Relaxed structures: Al0.8125Ga0.1875Sb/Al0.3125Ga0.6875Sb on GaSb(001)

Each layer is strained to the substrate's lattice, and an alloy is one quasirandom cell.

A superlattice of the two layers (Al28Ga20Sb48), relaxed in r2SCAN:
96
Lattice="8.6394 0 0 0 8.6394 0 0 0 37.0296" pbc="T T T"
Al 0.001 4.324 0.785
Ga 4.32 4.324 0.787
Al 0.001 8.635 0.789
Al 4.319 8.635 0.793
Sb 2.167 4.322 2.328
Sb 6.473 4.326 2.331
Sb 2.161 8.637 2.341
Sb 6.478 8.632 2.344
Al 2.164 2.165 3.882
Al 6.475 2.164 3.885
Al 2.163 6.475 3.882
Ga 6.472 6.473 3.883
Sb 0 2.162 5.427
Sb 4.319 2.167 5.439
Sb 4.325 6.474 5.433
Sb 8.631 6.478 5.421
Al 4.323 0 6.982
Ga 4.322 4.322 6.978
Al 8.636 4.322 6.974
Al 8.636 8.638 6.977
Sb 6.478 0.001 8.534
Sb 2.166 4.322 8.519
Sb 6.473 4.32 8.523
Sb 2.161 8.638 8.53
Al 2.164 2.165 10.079
Al 6.475 2.165 10.08
Al 2.165 6.475 10.078
Al 6.475 6.476 10.079
Sb 4.322 2.166 11.639
Sb 8.637 2.162 11.628
Sb 0 6.479 11.624
Sb 4.32 6.473 11.636
Ga 4.322 4.322 13.183
Al 8.638 4.323 13.176
Al 4.322 8.637 13.184
Al 8.638 8.637 13.181
Sb 2.161 0.002 14.729
Sb 2.165 4.318 14.718
Sb 6.474 4.325 14.727
Sb 6.478 8.633 14.738
Al 2.165 2.165 16.277
Al 6.474 2.164 16.281
Al 2.164 6.475 16.269
Ga 6.473 6.473 16.275
Sb 0.001 2.162 17.823
Sb 4.319 2.167 17.836
Sb 4.323 6.473 17.824
Sb 8.635 6.478 17.81
Ga 4.32 4.325 19.374
Al 8.638 4.325 19.367
Al 0 8.635 19.367
Al 4.321 8.635 19.375
Sb 2.166 4.323 20.914
Sb 6.473 4.326 20.91
Sb 2.159 8.637 20.921
Sb 6.482 8.632 20.916
Ga 6.478 6.476 22.45
Ga 2.163 2.162 22.453
Al 6.478 2.161 22.452
Ga 2.163 6.478 22.453
Sb 0.008 2.162 23.989
Sb 4.313 2.16 23.992
Sb 4.323 6.48 23.982
Sb 8.638 6.478 23.978
Ga 0.001 4.324 25.514
Ga 4.319 4.324 25.514
Ga 0.002 8.636 25.514
Ga 4.319 8.636 25.515
Sb 6.478 0 27.047
Sb 2.16 4.329 27.039
Sb 6.48 4.32 27.043
Sb 2.163 8.63 27.043
Al 2.161 2.162 28.578
Ga 6.476 2.163 28.576
Ga 2.163 6.476 28.573
Ga 6.477 6.476 28.575
Sb 4.327 2.166 30.121
Sb 8.631 2.159 30.114
Sb 0.003 6.481 30.102
Sb 4.317 6.473 30.11
Ga 4.32 4.324 31.654
Al 8.638 4.324 31.652
Al 4.322 8.635 31.66
Al 8.638 8.635 31.659
Sb 2.162 0.001 33.208
Sb 2.167 4.319 33.196
Sb 6.472 4.329 33.192
Sb 6.478 8.629 33.205
Ga 2.166 2.165 34.739
Al 6.475 2.164 34.735
Ga 2.166 6.474 34.735
Ga 6.475 6.473 34.737
Sb 0.005 2.162 36.273
Sb 4.316 2.166 36.284
Sb 0.001 6.478 36.262
Sb 4.319 6.473 36.274
